Relaxed structures: Fd-3m ZnCr2O4(100) on R-3m NaYS2(10-14)

2 cells of ZnCr2O4(100) on 2 of NaYS2(10-14), with [001] along [1-210]; the film is strained by −4.0% and −4.2% in the plane and +4.9% along its normal. The learned potential PET-MAD placed the film on the substrate, for up to three pairs of terminations. DFT then relaxed up to 6 Å on each side of the interface, with the rest of the substrate held and the rest of the film rigid, and the same atoms of each slab alone.

The interface (36 Cr, 14 Na, 72 O, 28 S, 14 Y and 18 Zn atoms), relaxed in r2SCAN+rVV10:
182
Lattice="7.9174 0 0 0 7.9919 0 0 0 53.76" pbc="T T F"
S 1.982 6.346 7.24
S 5.941 6.346 7.24
S 1.98 2.053 7.438
S 5.938 2.053 7.438
Na 0.003 4.247 7.361
Na 3.962 4.247 7.361
Y 0.002 0.126 7.523
Y 3.96 0.126 7.523
S 0 0.292 10.164
S 3.959 0.292 10.164
Y 1.979 2.21 10.169
Y 5.938 2.21 10.169
Na 1.978 6.169 10.157
Na 5.936 6.169 10.157
S 3.958 4.085 10.259
S 7.916 4.085 10.259
S 1.979 2.248 12.929
S 5.938 2.248 12.929
Na 0 0.148 13
Na 3.959 0.148 13
Y 0 4.144 13
Y 3.959 4.144 13
S 1.979 6.041 13.071
S 5.938 6.041 13.071
S 0 4.208 15.742
S 3.959 4.208 15.742
Na 1.979 2.109 15.812
Na 5.938 2.109 15.812
Y 1.979 6.105 15.812
Y 5.938 6.105 15.812
S 0 0.01 15.883
S 3.959 0.01 15.883
Y 0 0.074 18.625
Y 3.959 0.074 18.625
Na 0 4.07 18.625
Na 3.959 4.07 18.625
S 1.979 6.169 18.554
S 5.938 6.169 18.554
S 1.979 1.971 18.695
S 5.938 1.971 18.695
S -0.001 0.106 21.365
S 3.956 0.119 21.385
Y 1.967 2.043 21.446
Na 1.981 5.989 21.375
Y 5.951 2.02 21.486
Na 5.935 6.01 21.495
S 3.963 3.919 21.562
S 0 3.937 21.671
S 1.951 1.968 24.103
Na 0.096 7.894 24.21
S 5.96 1.975 24.267
Y 3.974 3.811 24.339
Na 3.803 7.95 24.409
S 5.896 5.779 24.477
Y 0.028 3.807 24.562
S 2.07 5.697 25.131
O 3.755 3.266 26.404
Cr 5.901 7.028 26.447
O 7.566 7.511 26.355
O 4.402 0.045 26.675
O 0.528 3.643 26.674
Cr 2.309 4.212 27.029
Zn 4.818 2.045 27.399
Zn 0.702 6.574 27.552
O 3.874 5.309 28.281
O 0.087 1.349 28.502
Cr 0.023 3.252 28.542
O 5.886 7.09 28.478
Cr 3.951 7.288 28.511
Cr 5.822 5.179 28.647
O 1.99 3.234 28.665
O 5.942 3.216 28.663
Cr 1.924 1.315 28.774
O 7.814 5.231 28.782
O 1.982 7.343 28.752
O 3.899 1.207 28.894
Zn 6.942 0.261 29.64
Zn 3.103 4.352 29.798
O 7.839 3.269 30.575
O 5.894 5.106 30.578
O 3.883 7.214 30.565
O 1.984 1.155 30.671
Cr 5.917 3.155 30.744
Cr 3.943 1.181 30.809
Cr 7.87 5.211 30.761
Cr 1.944 7.201 30.785
O 5.89 1.226 30.957
O 3.979 3.133 30.976
O 1.897 5.268 30.966
O 7.907 7.155 30.95
Zn 0.915 2.247 31.871
Zn 4.912 6.214 31.862
O 3.972 1.281 32.787
O 5.872 3.116 32.786
O 0.013 5.277 32.787
O 1.913 7.112 32.786
Cr 5.912 1.2 32.938
Cr 3.932 3.198 32.937
Cr 1.953 5.196 32.938
Cr 7.891 7.194 32.937
O 7.852 1.118 33.089
O 1.992 3.279 33.089
O 3.893 5.114 33.089
O 5.951 7.275 33.089
Zn 2.941 0.2 34.025
Zn 6.9 4.196 34.025
O 5.95 1.135 34.977
O 3.895 3.263 34.976
O 1.992 5.13 34.977
O 7.853 7.259 34.976
Cr 7.891 1.2 35.126
Cr 1.953 3.197 35.123
Cr 3.932 5.196 35.126
Cr 5.912 7.193 35.123
O 1.915 1.264 35.273
O 0.013 3.133 35.272
O 5.874 5.26 35.273
O 3.971 7.129 35.272
Zn 4.921 2.199 36.224
Zn 0.962 6.194 36.224
O 0.013 1.281 37.162
O 1.913 3.116 37.16
O 3.972 5.277 37.162
O 5.872 7.112 37.16
Cr 1.953 1.2 37.313
Cr 7.891 3.198 37.312
Cr 5.912 5.196 37.313
Cr 3.932 7.194 37.312
O 3.893 1.118 37.463
O 5.951 3.279 37.464
O 7.852 5.114 37.463
O 1.992 7.275 37.464
Zn 6.9 0.2 38.4
Zn 2.941 4.196 38.4
O 1.992 1.135 39.352
O 7.853 3.263 39.351
O 5.95 5.13 39.352
O 3.895 7.259 39.351
Cr 3.932 1.2 39.5
Cr 5.912 3.197 39.498
Cr 7.891 5.196 39.5
Cr 1.953 7.193 39.498
O 5.874 1.264 39.648
O 3.971 3.133 39.647
O 1.915 5.26 39.648
O 0.013 7.129 39.647
Zn 1.012 2.249 40.591
Zn 4.97 6.245 40.591
O 3.981 1.26 41.532
O 5.845 3.142 41.539
O 0.022 5.256 41.532
O 1.886 7.138 41.539
Cr 5.923 1.193 41.683
Cr 3.91 3.174 41.674
Cr 1.965 5.189 41.683
Cr 7.869 7.17 41.674
O 7.898 1.11 41.783
O 3.939 5.106 41.783
O 2.031 3.271 41.865
O 5.989 7.267 41.865
Zn 2.841 0.315 42.784
Zn 6.8 4.311 42.784
O 6.053 1.219 43.63
O 2.095 5.215 43.63
Cr 0.096 1.24 43.698
Cr 4.055 5.236 43.698
O 7.87 3.135 43.956
O 3.888 3.333 43.958
O 3.911 7.131 43.956
O 7.846 7.329 43.958
O 1.914 1.42 44.127
Cr 1.937 3.35 44.135
O 5.873 5.416 44.127
Cr 5.896 7.346 44.135
Zn 5.131 2.208 45.082
Zn 1.172 6.204 45.082
Cr 7.511 3.696 45.788
Cr 3.552 7.692 45.788
O 5.22 0.261 45.854
O 1.262 4.257 45.854
O 6.019 3.173 46.425
O 2.061 7.169 46.425

The strained slab of Fd-3m ZnCr2O4(100) alone (36 Cr, 72 O and 18 Zn atoms), relaxed in r2SCAN+rVV10:
126
Lattice="7.9174 0 0 0 7.9919 0 0 0 33.6" pbc="T T F"
O 6.167 1.365 6.767
O 1.453 4.766 6.785
O 3.882 3.285 6.856
Cr 2.244 3.259 7.138
O 1.677 1.461 7.159
Cr 7.739 1.104 7.299
Zn 4.985 2.222 7.996
Zn 1.318 5.873 8.238
O 1.942 3.178 9.024
O 3.982 5.309 9.05
O 5.872 7.105 9.009
O 0.013 1.203 9.149
Cr 1.967 1.224 9.173
Cr 7.875 3.162 9.182
O 3.927 1.162 9.321
Cr 5.871 5.231 9.283
O 2.01 7.248 9.326
Cr 4.013 7.175 9.274
O 5.923 3.258 9.383
O 7.849 5.132 9.391
Zn 6.839 0.106 10.307
Zn 3.02 4.217 10.28
O 2.012 1.145 11.164
O 5.952 5.143 11.202
O 3.922 7.26 11.189
O 7.869 3.255 11.276
Cr 3.952 1.222 11.351
Cr 5.943 3.183 11.372
Cr 7.915 5.18 11.374
Cr 1.961 7.193 11.358
O 5.895 1.243 11.548
O 3.98 3.148 11.547
O 1.947 5.249 11.535
O 0.027 7.135 11.551
Zn 0.991 2.18 12.456
Zn 4.931 6.195 12.471
O 3.989 1.276 13.375
O 5.889 3.111 13.373
O 0.03 5.272 13.375
O 1.931 7.107 13.373
Cr 5.929 1.195 13.526
Cr 3.949 3.193 13.525
Cr 1.97 5.191 13.526
Cr 7.908 7.189 13.525
O 7.869 1.113 13.677
O 2.009 3.274 13.677
O 3.91 5.109 13.677
O 5.968 7.27 13.677
Zn 2.959 0.195 14.613
Zn 6.917 4.191 14.613
O 5.968 1.13 15.565
O 3.912 3.258 15.564
O 2.009 5.126 15.565
O 7.871 7.254 15.564
Cr 7.908 1.195 15.714
Cr 1.97 3.192 15.711
Cr 3.949 5.191 15.714
Cr 5.929 7.188 15.711
O 1.933 1.259 15.861
O 0.03 3.128 15.86
O 5.891 5.255 15.861
O 3.988 7.124 15.86
Zn 4.938 2.194 16.812
Zn 0.979 6.19 16.812
O 0.03 1.276 17.749
O 1.931 3.111 17.748
O 3.989 5.272 17.749
O 5.889 7.107 17.748
Cr 1.97 1.195 17.9
Cr 7.908 3.193 17.899
Cr 5.929 5.191 17.9
Cr 3.949 7.189 17.899
O 3.91 1.113 18.051
O 5.968 3.274 18.052
O 7.869 5.109 18.051
O 2.009 7.27 18.052
Zn 6.917 0.195 18.988
Zn 2.959 4.191 18.988
O 2.009 1.13 19.94
O 7.871 3.258 19.939
O 5.968 5.126 19.94
O 3.912 7.254 19.939
Cr 3.949 1.195 20.088
Cr 5.929 3.192 20.086
Cr 7.908 5.191 20.088
Cr 1.97 7.188 20.086
O 5.891 1.259 20.236
O 3.988 3.128 20.234
O 1.933 5.255 20.236
O 0.03 7.124 20.234
Zn 1.029 2.244 21.178
Zn 4.987 6.24 21.178
O 3.998 1.256 22.12
O 5.862 3.137 22.127
O 0.039 5.251 22.12
O 1.903 7.133 22.127
Cr 5.941 1.188 22.27
Cr 3.927 3.169 22.262
Cr 1.982 5.184 22.27
Cr 7.886 7.165 22.262
O 7.915 1.105 22.371
O 3.957 5.101 22.371
O 2.048 3.266 22.453
O 6.006 7.262 22.453
Zn 2.858 0.31 23.372
Zn 6.817 4.306 23.372
O 6.071 1.214 24.217
O 2.112 5.21 24.217
Cr 0.114 1.235 24.286
Cr 4.072 5.231 24.286
O 7.887 3.13 24.543
O 3.905 3.328 24.546
O 3.928 7.126 24.543
O 7.864 7.324 24.546
O 1.931 1.415 24.714
Cr 1.954 3.345 24.723
O 5.89 5.411 24.714
Cr 5.913 7.341 24.723
Zn 5.148 2.203 25.669
Zn 1.189 6.199 25.669
O 5.237 0.256 26.442
Cr 7.528 3.691 26.376
O 1.279 4.252 26.442
Cr 3.57 7.687 26.376
O 6.037 3.168 27.013
O 2.078 7.164 27.013

The interface (36 Cr, 14 Na, 72 O, 28 S, 14 Y and 18 Zn atoms), relaxed in r2SCAN+rVV10:
182
Lattice="7.9174 0 0 0 7.9919 0 0 0 53.76" pbc="T T F"
S 1.982 6.346 7.226
S 5.941 6.346 7.226
Na 0.003 4.247 7.347
Na 3.962 4.247 7.347
S 1.98 2.053 7.425
S 5.938 2.053 7.425
Y 0.002 0.126 7.51
Y 3.96 0.126 7.51
Na 1.978 6.169 10.144
Na 5.936 6.169 10.144
S 0 0.292 10.15
S 3.959 0.292 10.15
Y 1.979 2.21 10.155
Y 5.938 2.21 10.155
S 3.958 4.085 10.245
S 7.916 4.085 10.245
S 1.979 2.248 12.916
S 5.938 2.248 12.916
Na 0 0.148 12.987
Na 3.959 0.148 12.987
Y 0 4.144 12.987
Y 3.959 4.144 12.987
S 1.979 6.041 13.058
S 5.938 6.041 13.058
S 0 4.208 15.728
S 3.959 4.208 15.728
Na 1.979 2.109 15.799
Na 5.938 2.109 15.799
Y 1.979 6.105 15.799
Y 5.938 6.105 15.799
S 0 0.01 15.87
S 3.959 0.01 15.87
S 1.979 6.169 18.54
S 5.938 6.169 18.54
Y 0 0.074 18.611
Y 3.959 0.074 18.611
Na 0 4.07 18.611
Na 3.959 4.07 18.611
S 1.979 1.971 18.682
S 5.938 1.971 18.682
S 0.001 0.115 21.371
S 3.961 0.103 21.352
Y 5.929 2.039 21.434
Na 5.943 5.985 21.359
Y 1.996 2.017 21.474
Na 1.98 6.005 21.484
S 0.007 3.915 21.554
S 3.964 3.933 21.662
S 5.917 1.958 24.091
Na 4.058 7.886 24.202
S 2.009 1.964 24.254
Y 0.023 3.799 24.332
Na 7.771 7.94 24.403
S 1.945 5.766 24.466
Y 3.994 3.794 24.556
S 6.037 5.685 25.139
O 3.618 7.491 26.348
O 7.725 3.243 26.394
Cr 1.954 7.006 26.441
O 0.456 0.024 26.668
O 4.498 3.617 26.665
Cr 6.279 4.186 27.023
Zn 0.87 2.022 27.392
Zn 4.681 6.544 27.533
O 7.846 5.284 28.274
O 4.058 1.325 28.494
Cr 3.994 3.227 28.534
O 1.939 7.065 28.471
Cr 0.004 7.263 28.503
Cr 1.877 5.155 28.638
O 1.996 3.191 28.654
O 5.96 3.208 28.658
O 5.952 7.316 28.743
Cr 5.895 1.289 28.766
O 3.868 5.207 28.772
O 7.869 1.182 28.886
Zn 2.997 0.235 29.631
Zn 7.075 4.326 29.79
O 3.893 3.244 30.567
O 1.949 5.081 30.57
O 7.855 7.188 30.556
O 5.955 1.129 30.664
Cr 1.971 3.13 30.735
Cr 7.914 1.155 30.801
Cr 3.924 5.186 30.752
Cr 5.915 7.175 30.777
O 1.944 1.2 30.948
O 3.961 7.129 30.942
O 0.033 3.107 30.968
O 5.869 5.242 30.958
Zn 4.887 2.222 31.862
Zn 0.966 6.188 31.853
O 0.026 1.256 32.778
O 1.926 3.09 32.777
O 3.984 5.252 32.778
O 5.885 7.086 32.777
Cr 1.966 1.174 32.929
Cr 7.904 3.172 32.928
Cr 5.924 5.17 32.929
Cr 3.945 7.168 32.928
O 3.906 1.092 33.08
O 5.964 3.253 33.081
O 7.864 5.088 33.08
O 2.005 7.249 33.081
Zn 6.913 0.174 34.017
Zn 2.954 4.17 34.017
O 2.004 1.109 34.969
O 7.866 3.237 34.968
O 5.963 5.105 34.969
O 3.907 7.233 34.968
Cr 3.945 1.174 35.117
Cr 5.924 3.171 35.115
Cr 7.904 5.17 35.117
Cr 1.966 7.167 35.115
O 5.887 1.238 35.265
O 3.984 3.107 35.263
O 1.928 5.234 35.265
O 0.025 7.103 35.263
Zn 0.975 2.173 36.216
Zn 4.933 6.169 36.216
O 3.984 1.256 37.153
O 5.885 3.09 37.152
O 0.026 5.252 37.153
O 1.926 7.086 37.152
Cr 5.924 1.174 37.304
Cr 3.945 3.172 37.303
Cr 1.966 5.17 37.304
Cr 7.904 7.168 37.303
O 7.864 1.092 37.455
O 2.005 3.253 37.455
O 3.906 5.088 37.455
O 5.964 7.249 37.455
Zn 2.954 0.174 38.391
Zn 6.913 4.17 38.391
O 5.963 1.109 39.343
O 3.907 3.237 39.342
O 2.004 5.105 39.343
O 7.866 7.233 39.342
Cr 7.904 1.174 39.492
Cr 1.966 3.171 39.489
Cr 3.945 5.17 39.492
Cr 5.924 7.167 39.489
O 1.928 1.238 39.639
O 0.025 3.107 39.638
O 5.887 5.234 39.639
O 3.984 7.103 39.638
Zn 4.991 2.232 40.579
Zn 1.032 6.228 40.579
O 0.035 1.235 41.519
O 1.9 3.112 41.542
O 3.993 5.231 41.519
O 5.859 7.108 41.542
Cr 1.959 1.16 41.688
Cr 7.883 3.157 41.666
Cr 5.917 5.156 41.688
Cr 3.924 7.153 41.666
O 3.921 1.108 41.752
O 7.88 5.104 41.752
O 6.002 3.252 41.857
O 2.043 7.248 41.857
Zn 6.86 0.268 42.786
Zn 2.901 4.264 42.786
Cr 4.063 1.264 43.644
Cr 0.105 5.26 43.644
O 2.103 1.165 43.696
O 6.062 5.161 43.696
O 7.906 3.314 43.844
O 3.947 7.31 43.844
O 5.873 1.353 44.048
O 3.953 3.138 44.007
O 1.914 5.349 44.048
O 7.912 7.134 44.007
Cr 5.99 3.253 44.185
Cr 2.031 7.249 44.185
Zn 1.356 2.494 44.923
Zn 5.315 6.49 44.923
Cr 3.865 3.422 45.965
O 5.587 3.695 46.001
Cr 7.824 7.418 45.965
O 1.628 7.691 46.001
O 2.249 3.073 46.438
O 6.208 7.069 46.438

The strained slab of Fd-3m ZnCr2O4(100) alone (36 Cr, 72 O and 18 Zn atoms), relaxed in r2SCAN+rVV10:
126
Lattice="7.9174 0 0 0 7.9919 0 0 0 33.6" pbc="T T F"
O 7.787 3.178 6.817
O 3.831 7.177 6.817
O 0.781 0.085 7.318
O 4.739 4.082 7.318
Cr 2.579 0.051 7.633
Cr 6.537 4.047 7.632
Zn 0.866 2.103 7.954
Zn 4.825 6.099 7.954
O 3.991 1.27 8.848
O 0.033 5.266 8.848
Cr 4.048 3.284 9.043
Cr 0.09 7.28 9.043
Cr 5.889 1.206 9.246
O 5.991 3.16 9.234
O 2.028 3.251 9.233
Cr 1.93 5.202 9.247
O 2.033 7.156 9.234
O 5.987 7.247 9.233
O 7.838 1.185 9.444
O 3.879 5.181 9.444
Zn 3.145 0.337 10.353
Zn 7.103 4.333 10.352
O 3.908 3.191 11.12
O 7.867 7.187 11.12
O 5.922 1.097 11.164
O 1.964 5.093 11.165
Cr 1.983 3.145 11.31
Cr 5.942 7.141 11.31
Cr 7.897 1.151 11.361
Cr 3.938 5.147 11.361
O 1.933 1.22 11.534
O 0.042 3.104 11.54
O 5.892 5.216 11.534
O 4.001 7.1 11.54
Zn 4.925 2.207 12.432
Zn 0.966 6.203 12.432
O 0.045 1.25 13.356
O 1.946 3.085 13.355
O 4.004 5.246 13.356
O 5.904 7.081 13.355
Cr 1.985 1.169 13.507
Cr 0.006 3.167 13.506
Cr 5.944 5.165 13.507
Cr 3.965 7.163 13.506
O 3.925 1.087 13.658
O 5.983 3.248 13.659
O 7.884 5.082 13.658
O 2.025 7.244 13.659
Zn 6.933 0.169 14.594
Zn 2.974 4.165 14.594
O 2.024 1.104 15.546
O 7.886 3.232 15.546
O 5.983 5.099 15.546
O 3.927 7.228 15.546
Cr 3.965 1.169 15.695
Cr 5.944 3.166 15.693
Cr 0.006 5.165 15.695
Cr 1.985 7.162 15.693
O 5.906 1.233 15.842
O 4.004 3.102 15.841
O 1.948 5.229 15.842
O 0.045 7.098 15.841
Zn 0.994 2.167 16.794
Zn 4.953 6.163 16.794
O 4.004 1.25 17.731
O 5.904 3.085 17.729
O 0.045 5.246 17.731
O 1.946 7.081 17.729
Cr 5.944 1.169 17.882
Cr 3.965 3.167 17.881
Cr 1.985 5.165 17.882
Cr 0.006 7.163 17.881
O 7.884 1.087 18.033
O 2.025 3.248 18.033
O 3.925 5.082 18.033
O 5.983 7.244 18.033
Zn 2.974 0.169 18.969
Zn 6.933 4.165 18.969
O 5.983 1.104 19.921
O 3.927 3.232 19.92
O 2.024 5.099 19.921
O 7.886 7.228 19.92
Cr 0.006 1.169 20.07
Cr 1.985 3.166 20.067
Cr 3.965 5.165 20.07
Cr 5.944 7.162 20.067
O 1.948 1.233 20.217
O 0.045 3.102 20.216
O 5.906 5.229 20.217
O 4.004 7.098 20.216
Zn 5.011 2.226 21.157
Zn 1.052 6.222 21.157
O 0.054 1.23 22.097
O 1.92 3.106 22.119
O 4.013 5.226 22.097
O 5.878 7.102 22.119
Cr 7.902 3.152 22.244
Cr 3.944 7.148 22.244
O 3.941 1.103 22.33
Cr 1.978 1.155 22.265
O 7.9 5.098 22.33
Cr 5.937 5.151 22.265
O 6.022 3.247 22.435
O 2.063 7.243 22.435
Zn 6.88 0.263 23.364
Zn 2.921 4.259 23.364
Cr 4.083 1.259 24.222
Cr 0.124 5.255 24.222
O 2.123 1.16 24.273
O 6.081 5.156 24.273
O 0.008 3.309 24.422
O 3.967 7.305 24.422
O 5.893 1.348 24.625
O 3.973 3.132 24.585
O 1.934 5.343 24.625
O 0.014 7.128 24.585
Cr 6.009 3.248 24.762
Cr 2.051 7.244 24.762
Zn 1.376 2.489 25.501
Zn 5.335 6.485 25.501
Cr 3.885 3.417 26.542
Cr 7.844 7.413 26.542
O 5.606 3.69 26.579
O 1.648 7.686 26.579
O 2.269 3.068 27.015
O 6.227 7.064 27.015
